Relaxed structures: P-3m1 SrMg2As2(0001) on I-42d CuGaS2(110)

7 cells of SrMg2As2(0001) on 3 of CuGaS2(110), with [1-100] along [1-10]; the film is strained by +1.9% and −1.6% in the plane and +0.1% along its normal. The learned potential PET-MAD placed the film on the substrate, for up to three pairs of terminations. DFT then relaxed up to 6 Å on each side of the interface, with the rest of the substrate held and the rest of the film rigid, and the same atoms of each slab alone.

The interface (42 As, 36 Cu, 36 Ga, 42 Mg, 72 S and 21 Sr atoms), relaxed in r2SCAN+rVV10:
249
Lattice="4.3727 6.0972 0 -14.9392 6.0972 0 0 0 57.6" pbc="T T F"
S -3.189 2.336 7.276
S -11.691 8.434 7.276
S -5.254 8.434 7.276
S -7.486 5.406 7.6
S -1.048 5.406 7.6
S -9.55 11.504 7.6
Cu -7.807 3.237 8.129
Cu -1.369 3.237 8.129
Ga -12.011 6.47 8.121
Ga -5.573 6.471 8.121
Ga 0.864 6.471 8.121
Cu -9.871 9.334 8.129
Cu -4.084 2.87 9.297
Cu -12.586 8.968 9.297
Cu -6.149 8.968 9.297
S 0.088 2.283 9.508
S -10.68 5.25 9.475
S -4.242 5.25 9.475
S 2.195 5.25 9.475
Ga -8.563 6.092 9.473
Ga -2.126 6.092 9.473
Ga 4.312 6.092 9.473
S -8.414 8.38 9.508
S -1.976 8.38 9.508
S -3.174 2.287 11.342
Cu -11.732 6.092 11.337
Cu -5.294 6.093 11.337
Cu 1.143 6.093 11.337
S -11.676 8.384 11.342
S -5.239 8.384 11.342
Ga -7.451 3.061 11.352
Ga -1.013 3.061 11.352
S -7.455 5.346 11.359
S -1.018 5.346 11.359
Ga -9.515 9.158 11.352
S -9.52 11.443 11.359
Cu 0 0 13.228
S 0.029 2.285 13.23
Ga -4.251 3.049 13.228
Ga 2.186 3.049 13.228
S -10.657 5.336 13.226
S -4.219 5.337 13.226
S 2.218 5.337 13.226
Cu -8.502 6.097 13.228
Cu -2.065 6.097 13.228
S -8.472 8.382 13.23
S -2.035 8.382 13.23
Ga -6.316 9.146 13.228
S -3.187 2.288 15.105
Cu -7.47 3.049 15.104
Cu -1.032 3.049 15.104
S -7.44 5.334 15.102
S -1.003 5.334 15.102
Ga -11.721 6.097 15.104
Ga -5.283 6.097 15.104
Ga 1.154 6.097 15.104
S -11.689 8.385 15.105
S -5.252 8.385 15.105
Cu -9.534 9.146 15.104
S -9.505 11.431 15.102
Ga 0 0 16.979
S 0.031 2.288 16.978
Cu -4.251 3.049 16.979
Cu 2.186 3.049 16.979
S -10.659 5.334 16.981
S -4.221 5.334 16.981
S 2.216 5.334 16.981
Ga -8.502 6.097 16.979
Ga -2.065 6.097 16.979
S -8.47 8.385 16.978
S -2.033 8.385 16.978
Cu -6.316 9.146 16.979
S -3.189 2.285 18.853
Ga -7.47 3.049 18.855
Ga -1.032 3.049 18.855
S -7.438 5.337 18.857
S -1.001 5.337 18.857
Cu -11.721 6.097 18.855
Cu -5.283 6.097 18.855
Cu 1.154 6.097 18.855
S -11.691 8.382 18.853
S -5.254 8.382 18.853
Ga -9.534 9.146 18.855
S -9.503 11.434 18.857
Cu 0 0 20.731
S 0.029 2.285 20.733
Ga -4.251 3.049 20.731
Ga 2.186 3.049 20.731
S -10.657 5.336 20.729
S -4.219 5.337 20.729
S 2.218 5.337 20.729
Cu -8.502 6.097 20.731
Cu -2.065 6.097 20.731
S -8.472 8.382 20.733
S -2.035 8.382 20.733
Ga -6.316 9.146 20.731
S -3.187 2.288 22.608
Cu -7.47 3.049 22.607
Cu -1.032 3.049 22.607
S -7.44 5.334 22.605
S -1.003 5.334 22.605
Ga -11.721 6.097 22.607
Ga -5.283 6.097 22.607
Ga 1.154 6.097 22.607
S -11.689 8.385 22.608
S -5.252 8.385 22.608
Cu -9.534 9.146 22.607
S -9.505 11.431 22.605
S -10.642 5.326 24.446
S -4.183 5.286 24.429
S -8.484 8.366 24.447
S -1.972 8.38 24.416
Ga -0.011 0.023 24.451
S 0.004 2.313 24.492
S 2.229 5.314 24.477
Ga -8.48 6.081 24.517
Ga -2.045 6.102 24.504
Cu -6.356 9.155 24.456
Cu -4.175 2.995 24.599
Cu -12.743 9.107 24.551
Cu -5.377 6.122 26.169
Ga -3.112 9.141 26.213
Ga -1.159 3.112 26.321
Cu -11.679 6.105 26.294
Cu 1.24 6.144 26.338
S -5.236 8.369 26.265
Ga -9.502 9.126 26.338
S -9.44 11.412 26.287
S -7.468 5.319 26.433
S -0.932 5.381 26.399
S -11.66 8.37 26.466
S -3.273 2.299 26.606
Cu 4.009 6.166 27.657
S -4.084 5.455 27.902
S -8.254 8.268 28.038
S 0.041 2.23 28.057
S -10.689 5.216 28.108
S -2.186 8.41 28.15
S 2.124 5.298 28.305
Ga -6.036 9.066 28.297
Ga -12.736 9.102 28.389
Ga -4.557 3.38 28.474
Cu -1.86 6.039 28.472
Cu -8.649 6.08 28.58
Mg 0.711 6.753 29.949
Mg -7.601 3.86 30.037
Mg -3.998 5.862 30.231
Mg -11.403 6.203 30.22
Mg -0.367 2.967 30.338
Mg -7.899 8.372 30.436
Mg -11.106 11.058 30.362
As -5.188 8.22 30.611
As -1.321 5.402 30.84
As -12.478 8.714 30.806
As -5.076 3.541 30.991
As -8.828 6.074 31.106
As -8.694 10.633 31.327
As -1.609 1.006 31.453
Sr -6.386 5.942 32.949
Sr -2.241 7.669 32.938
Sr -2.72 3.346 32.998
Sr 1.249 5.062 33.048
Sr -10.055 8.509 33.028
Sr -6.04 10.28 32.986
Sr -14.011 6.801 33.064
As -7.816 3.88 34.898
As -3.82 5.659 34.895
As 0.177 7.385 34.948
As -7.458 8.235 34.934
As -0.176 3.038 34.955
As -11.47 6.507 34.96
As -11.123 10.85 34.957
Mg -1.65 0.971 35.743
Mg -5.294 3.584 35.743
Mg -1.286 5.326 35.743
Mg -8.938 6.197 35.743
Mg -4.929 7.939 35.743
Mg -12.581 8.81 35.743
Mg -8.573 10.552 35.743
Mg -0.173 3.028 37.641
Mg -7.825 3.899 37.641
Mg -3.817 5.642 37.641
Mg -11.469 6.513 37.641
Mg 0.191 7.384 37.641
Mg -7.46 8.255 37.641
Mg -11.104 10.868 37.641
As -1.643 0.98 38.449
As -5.287 3.593 38.449
As -1.278 5.335 38.449
As -8.93 6.206 38.449
As -4.922 7.948 38.449
As -12.574 8.819 38.449
As -8.566 10.561 38.449
Sr -2.733 3.306 40.389
Sr 1.275 5.048 40.389
Sr -6.377 5.919 40.389
Sr -14.028 6.79 40.389
Sr -2.368 7.661 40.389
Sr -10.02 8.532 40.389
Sr -6.012 10.274 40.389
As -0.182 3.018 42.328
As -7.833 3.889 42.328
As -3.825 5.632 42.328
As -11.477 6.502 42.328
As 0.183 7.374 42.328
As -7.469 8.245 42.328
As -11.113 10.858 42.328
Mg -1.65 0.971 43.135
Mg -5.294 3.584 43.135
Mg -1.286 5.326 43.135
Mg -8.938 6.197 43.135
Mg -4.929 7.939 43.135
Mg -12.581 8.81 43.135
Mg -8.573 10.552 43.135
Mg -0.173 3.028 45.033
Mg -7.825 3.899 45.033
Mg -3.817 5.642 45.033
Mg -11.469 6.513 45.033
Mg 0.191 7.384 45.033
Mg -7.46 8.255 45.033
Mg -11.104 10.868 45.033
As -1.643 0.98 45.841
As -5.287 3.593 45.841
As -1.278 5.335 45.841
As -8.93 6.206 45.841
As -4.922 7.948 45.841
As -12.574 8.819 45.841
As -8.566 10.561 45.841
Sr -2.737 3.297 47.759
Sr 1.271 5.04 47.759
Sr -6.381 5.91 47.759
Sr -14.033 6.782 47.759
Sr -2.372 7.653 47.759
Sr -10.024 8.524 47.759
Sr -6.016 10.266 47.759
As -0.179 3.019 49.771
As -7.831 3.89 49.771
As -3.823 5.632 49.771
As -11.475 6.503 49.771
As 0.185 7.375 49.771
As -7.467 8.245 49.771
As -11.11 10.859 49.771
Mg -1.652 0.969 50.352
Mg -5.295 3.582 50.352
Mg -1.287 5.324 50.352
Mg -8.939 6.195 50.352
Mg -4.931 7.938 50.352
Mg -12.583 8.809 50.352
Mg -8.575 10.551 50.352

The strained slab of P-3m1 SrMg2As2(0001) alone (42 As, 42 Mg and 21 Sr atoms), relaxed in r2SCAN+rVV10:
105
Lattice="4.3727 6.0972 0 -14.9392 6.0972 0 0 0 33.6" pbc="T T F"
Mg -0.175 3.039 6.836
Mg -7.827 3.911 6.837
Mg -3.819 5.651 6.837
Mg -11.47 6.524 6.837
Mg 0.188 7.395 6.836
Mg -7.462 8.266 6.836
Mg -11.106 10.879 6.837
As -1.645 0.988 7.426
As -5.289 3.6 7.423
As -1.28 5.342 7.423
As -8.931 6.214 7.424
As -4.925 7.955 7.424
As -12.577 8.827 7.424
As -8.568 10.569 7.423
Sr -2.729 3.318 9.428
Sr 1.278 5.061 9.43
Sr -6.374 5.932 9.429
Sr -14.026 6.803 9.428
Sr -2.366 7.674 9.429
Sr -10.018 8.545 9.429
Sr -6.009 10.287 9.429
As -0.182 3.026 11.345
As -7.834 3.897 11.345
As -3.826 5.639 11.345
As -11.478 6.51 11.345
As 0.182 7.381 11.345
As -7.47 8.253 11.345
As -11.113 10.866 11.345
Mg -1.652 0.977 12.155
Mg -5.296 3.59 12.155
Mg -1.288 5.332 12.155
Mg -8.94 6.203 12.155
Mg -4.932 7.945 12.155
Mg -12.584 8.816 12.155
Mg -8.575 10.558 12.155
Mg -0.175 3.034 14.053
Mg -7.827 3.905 14.053
Mg -3.819 5.647 14.053
Mg -11.471 6.518 14.053
Mg 0.189 7.389 14.053
Mg -7.463 8.26 14.053
Mg -11.106 10.873 14.053
As -1.645 0.986 14.861
As -5.289 3.599 14.861
As -1.281 5.341 14.861
As -8.932 6.212 14.861
As -4.924 7.954 14.861
As -12.576 8.825 14.861
As -8.568 10.567 14.861
Sr -2.735 3.312 16.801
Sr 1.273 5.054 16.801
Sr -6.379 5.925 16.801
Sr -14.031 6.796 16.801
Sr -2.371 7.667 16.801
Sr -10.022 8.538 16.801
Sr -6.014 10.28 16.801
As -0.184 3.024 18.74
As -7.836 3.895 18.74
As -3.827 5.637 18.74
As -11.479 6.508 18.74
As 0.181 7.379 18.74
As -7.471 8.25 18.74
As -11.115 10.864 18.74
Mg -1.652 0.977 19.547
Mg -5.296 3.59 19.547
Mg -1.288 5.332 19.547
Mg -8.94 6.203 19.547
Mg -4.932 7.945 19.547
Mg -12.584 8.816 19.547
Mg -8.575 10.558 19.547
Mg -0.175 3.034 21.445
Mg -7.827 3.905 21.445
Mg -3.819 5.647 21.445
Mg -11.471 6.518 21.445
Mg 0.189 7.389 21.445
Mg -7.463 8.26 21.445
Mg -11.106 10.873 21.445
As -1.645 0.986 22.253
As -5.289 3.599 22.253
As -1.281 5.341 22.253
As -8.932 6.212 22.253
As -4.924 7.954 22.253
As -12.576 8.825 22.253
As -8.568 10.567 22.253
Sr -2.739 3.303 24.171
Sr 1.269 5.045 24.171
Sr -6.383 5.916 24.171
Sr -14.035 6.787 24.171
Sr -2.375 7.658 24.171
Sr -10.027 8.529 24.171
Sr -6.018 10.271 24.171
As -0.182 3.025 26.183
As -7.833 3.896 26.183
As -3.825 5.638 26.183
As -11.477 6.509 26.183
As 0.183 7.38 26.183
As -7.469 8.251 26.183
As -11.113 10.864 26.183
Mg -1.654 0.975 26.764
Mg -5.298 3.588 26.764
Mg -1.29 5.33 26.764
Mg -8.941 6.201 26.764
Mg -4.933 7.943 26.764
Mg -12.585 8.814 26.764
Mg -8.577 10.556 26.764
